Relaxed crystal structures

Pt2TlSb (P-6m2), relaxed in r2SCAN+rVV10:
{"group": "P-6m2", "cell": {"a": 4.168, "c": 5.505}, "sites": [["Pt", "2g", 0, 0, 0.2555], ["Tl", "1c", "1/3", "2/3", 0], ["Sb", "1f", "2/3", "1/3", 0.5]]}

PtPb (P63/mmc), relaxed in r2SCAN+rVV10:
{"group": "P6_3/mmc", "cell": {"a": 4.294, "c": 5.496}, "sites": [["Pt", "2a", 0, 0, 0], ["Pb", "2c", "1/3", "2/3", 0.25]]}

PtSbS (P213), relaxed in r2SCAN+rVV10:
{"group": "P2_13", "cell": {"a": 6.217}, "sites": [["Pt", "4a", 0.9917, 0.9917, 0.9917], ["Sb", "4a", 0.6224, 0.6224, 0.6224], ["S", "4a", 0.388, 0.388, 0.388]]}

NaPt2 (Fd-3m), relaxed in r2SCAN+rVV10:
{"group": "Fd-3m", "origin": 2, "cell": {"a": 7.476}, "sites": [["Na", "8a", 0.125, 0.125, 0.125], ["Pt", "16d", 0.5, 0.5, 0.5]]}

CsPt4P3 (P4/mmm), relaxed in r2SCAN+rVV10:
{"group": "P4/mmm", "cell": {"a": 4.006, "c": 10.034}, "sites": [["Cs", "1a", 0, 0, 0], ["Pt", "4i", 0, 0.5, 0.3519], ["P", "1b", 0, 0, 0.5], ["P", "2h", 0.5, 0.5, 0.2227]]}

CsPt2AuS4 (Cmmm), relaxed in r2SCAN+rVV10:
{"group": "Cmmm", "cell": {"a": 6.372, "b": 10.674, "c": 6.525}, "sites": [["Cs", "2d", 0, 0, 0.5], ["Au", "2b", 0.5, 0, 0], ["Pt", "4e", 0.25, 0.25, 0], ["S", "8n", 0, 0.3267, 0.2306]]}

CsPt2 (P6/mmm), relaxed in PBEsol:
{"group": "P6/mmm", "cell": {"a": 4.269, "c": 5.574}, "sites": [["Cs", "1a", 0, 0, 0], ["Pt", "2d", "1/3", "2/3", 0.5]]}

CsMgPt5P2 (P4/mmm), relaxed in r2SCAN+rVV10:
{"group": "P4/mmm", "cell": {"a": 3.942, "c": 11.075}, "sites": [["Cs", "1a", 0, 0, 0], ["Mg", "1b", 0, 0, 0.5], ["Pt", "1d", 0.5, 0.5, 0.5], ["Pt", "4i", 0, 0.5, 0.3168], ["P", "2h", 0.5, 0.5, 0.2035]]}

Cs2Pt4AuP2 (Cmmm), relaxed in r2SCAN+rVV10:
{"group": "Cmmm", "cell": {"a": 3.936, "b": 27.467, "c": 3.919}, "sites": [["Au", "2a", 0, 0, 0], ["Cs", "4j", 0, 0.4182, 0.5], ["P", "4i", 0, 0.1637, 0], ["Pt", "4i", 0, 0.2897, 0], ["Pt", "4j", 0, 0.2088, 0.5]]}

CsCaPt5Sb2 (P4/mmm), relaxed in r2SCAN+rVV10:
{"group": "P4/mmm", "cell": {"a": 4.072, "c": 12.414}, "sites": [["Cs", "1a", 0, 0, 0], ["Ca", "1b", 0, 0, 0.5], ["Pt", "1d", 0.5, 0.5, 0.5], ["Pt", "4i", 0, 0.5, 0.3332], ["Sb", "2h", 0.5, 0.5, 0.2012]]}

CsMgPt5Bi2 (P4/mmm), relaxed in r2SCAN+rVV10:
{"group": "P4/mmm", "cell": {"a": 3.979, "c": 12.988}, "sites": [["Cs", "1a", 0, 0, 0], ["Mg", "1b", 0, 0, 0.5], ["Pt", "1d", 0.5, 0.5, 0.5], ["Pt", "4i", 0, 0.5, 0.3512], ["Bi", "2h", 0.5, 0.5, 0.207]]}

CsWPt5Tl2 (P4/mmm), relaxed in r2SCAN+rVV10:
{"group": "P4/mmm", "cell": {"a": 3.898, "c": 13.356}, "sites": [["Cs", "1a", 0, 0, 0], ["W", "1b", 0, 0, 0.5], ["Pt", "1d", 0.5, 0.5, 0.5], ["Pt", "4i", 0, 0.5, 0.3566], ["Tl", "2h", 0.5, 0.5, 0.1979]]}

CsTiPt5Pb2 (P4/mmm), relaxed in r2SCAN+rVV10:
{"group": "P4/mmm", "cell": {"a": 3.922, "c": 13.171}, "sites": [["Cs", "1a", 0, 0, 0], ["Ti", "1b", 0, 0, 0.5], ["Pt", "1d", 0.5, 0.5, 0.5], ["Pt", "4i", 0, 0.5, 0.3549], ["Pb", "2h", 0.5, 0.5, 0.204]]}

CsMgPt5Bi2 (P4/mmm), relaxed in r2SCAN+rVV10:
{"group": "P4/mmm", "cell": {"a": 4.03, "c": 12.649}, "sites": [["Cs", "1a", 0, 0, 0], ["Pt", "1b", 0, 0, 0.5], ["Mg", "1d", 0.5, 0.5, 0.5], ["Pt", "4i", 0, 0.5, 0.3462], ["Bi", "2h", 0.5, 0.5, 0.2026]]}

CsMgPt5Bi2 (Amm2), relaxed in r2SCAN+rVV10:
{"group": "Amm2", "cell": {"a": 3.982, "b": 3.961, "c": 27.045}, "sites": [["Mg", "2a", 0, 0, 0], ["Pt", "2b", 0.5, 0, 0.5002], ["Pt", "2b", 0.5, 0, 0.0716], ["Pt", "2b", 0.5, 0, 0.9289], ["Pt", "2a", 0, 0, 0.5718], ["Pt", "2a", 0, 0, 0.4284], ["Bi", "2b", 0.5, 0, 0.641], ["Bi", "2b", 0.5, 0, 0.3587], ["Cs", "2a", 0, 0, 0.2381]]}
